Relaxed structures from a DFT study of Ga on Si's site next to N on O's site in SiO2 (P3221)

They can include metastable forms, forms that only their symmetry keeps from distorting, and reference structures, such as a clean host or a free molecule. Many lattices were held, and may come from another functional. Learned potentials proposed many of the starting structures, and made any amorphous part.

A supercell with the defect (1 Ga, 1 N, 95 O and 47 Si atoms, charge +1, net moment 1 μB), relaxed in HSE06:
144
Lattice="-12.2981 4.2602 0 -2.4596 -12.7805 0 7.3788 4.2602 10.8321" pbc="T T T"
Si -10.918 -1.988 0.037
Si -8.453 -6.312 0.055
Si -3.612 -6.239 0.068
O -4.766 -10.044 0.493
O -2.253 -10.267 0.608
O -6.946 -6.119 0.58
O -2.097 -6.101 0.591
O -9.438 -1.797 0.621
O -4.576 -1.761 0.589
O -7.076 2.417 0.629
O -11.999 2.523 0.637
O -11.606 -5.807 0.714
O -2.137 -2.603 1.062
O -9.55 1.755 1.128
O -7.008 -2.503 1.197
O -11.917 -2.356 1.237
O -4.624 1.775 1.171
O -9.313 -6.802 1.327
O -4.53 -6.693 1.306
Si -3.682 -10.457 1.568
Si -3.543 -2.209 1.74
Si -1.101 -6.435 1.824
Si -8.469 -2.267 1.828
Si -10.985 2.036 1.795
Si -6.079 2.013 1.824
Si -10.803 -6.509 1.898
Si -6.029 -6.48 1.866
O -1.508 0.876 2.218
O -11.436 -7.887 2.451
O -1.488 -7.836 2.511
O -9.021 -3.625 2.491
O 0.771 -3.571 2.488
O -4.101 -3.49 2.534
O -6.546 0.65 2.538
O -6.526 -7.83 2.589
O -3.336 -0.966 2.745
O -3.49 -9.465 2.783
O -6.029 -5.259 2.919
O -1.169 -5.261 2.922
O 1.429 -1.093 2.936
O -6.021 3.2 2.91
O -8.424 -1.13 2.969
O -10.786 -5.47 3.132
Si -2.431 0.185 3.398
Si -7.565 -8.482 3.645
Si -2.537 -8.433 3.571
Si -5.076 -4.165 3.622
Si -0.196 -4.182 3.623
Si -7.529 0.02 3.647
Si -9.915 4.275 3.611
Si -9.928 -4.232 3.683
O -3.506 -7.281 4.109
O -3.42 1.238 4.121
O 1.425 1.159 4.22
O -8.517 -7.341 4.264
O -10.93 -3.114 4.268
O -6.005 -3.047 4.31
O -1.106 -3.04 4.31
O -8.503 1.146 4.252
O -1.485 -0.455 4.54
O -1.773 -9.171 4.776
O 0.701 -4.881 4.763
O -4.179 -4.842 4.779
O -9.028 3.627 4.807
O -4.288 3.586 4.848
O -8.975 -4.788 4.863
O -6.638 -0.575 4.859
Si -3.624 -6.246 5.332
Si -1.121 -1.803 5.343
Si -8.561 -6.236 5.441
Si 1.239 -6.248 5.413
Si -3.7 2.194 5.402
Si 1.236 2.229 5.407
Si -6.147 -1.968 5.49
Si -8.592 2.213 5.457
O -2.174 -6.036 5.986
O -7.093 -6.08 6.072
O -9.611 -1.72 6.065
O 0.304 -1.603 6.053
O -2.301 2.465 6.148
O 2.645 2.496 6.131
O -4.735 -1.718 6.236
O -7.181 2.311 6.229
O -4.614 -6.894 6.42
O -2.181 -2.107 6.535
O -4.721 1.526 6.489
O 0.177 1.665 6.493
O 0.253 -6.758 6.586
O 2.656 -2.565 6.564
O -7.177 -2.49 6.607
O -7.148 6.05 6.562
Si -6.028 -6.639 7.134
Si -1.226 -6.543 7.184
Si -8.643 -2.282 7.217
Si -3.605 -2.261 7.225
Si 1.225 -2.237 7.215
Si -1.23 1.936 7.222
Si 3.7 1.978 7.232
Si -6.088 1.834 7.306
O -3.856 -3.763 7.735
O -1.737 -7.929 7.824
O 3.142 -7.924 7.844
O 0.583 -3.599 7.785
O -4.08 4.767 7.786
O -1.777 0.547 7.881
O 3.228 0.571 7.865
O -6.563 0.505 8.173
O -5.831 -5.53 8.281
O -1.247 -5.398 8.322
O 3.681 -5.424 8.4
O 1.374 -1.191 8.433
O -5.897 3.002 8.398
O -1.072 3.017 8.401
O 3.769 3.068 8.419
O -3.649 -1.25 8.613
Si -4.887 -4.378 8.857
Si 2.258 -8.572 9.028
Si -0.317 -4.253 8.952
Si 2.31 -0.033 9.046
Si -4.983 4.192 8.985
Si -0.159 4.198 9.01
Si 4.553 -4.32 9.136
Si -2.576 -0.039 9.137
O -5.79 -3.146 9.322
O -5.899 5.357 9.612
O 1.333 -7.434 9.694
O -1.201 -3.117 9.676
O 1.365 1.101 9.684
O -1.112 5.313 9.667
O 3.689 -3.154 9.777
O -3.569 1.041 9.794
Ga -5.073 -1.697 10.037
O -4.031 -4.934 10.105
O 0.614 -4.914 10.078
O -4.011 3.615 10.135
O 5.707 3.588 10.14
O -1.605 -0.656 10.248
O 3.267 -0.621 10.213
O 0.805 3.61 10.162
N -6.828 -0.949 10.432
Si 1.174 -6.246 10.756
Si 1.333 2.243 10.825
Si 6.262 2.212 10.772
Si -1.145 6.458 10.802
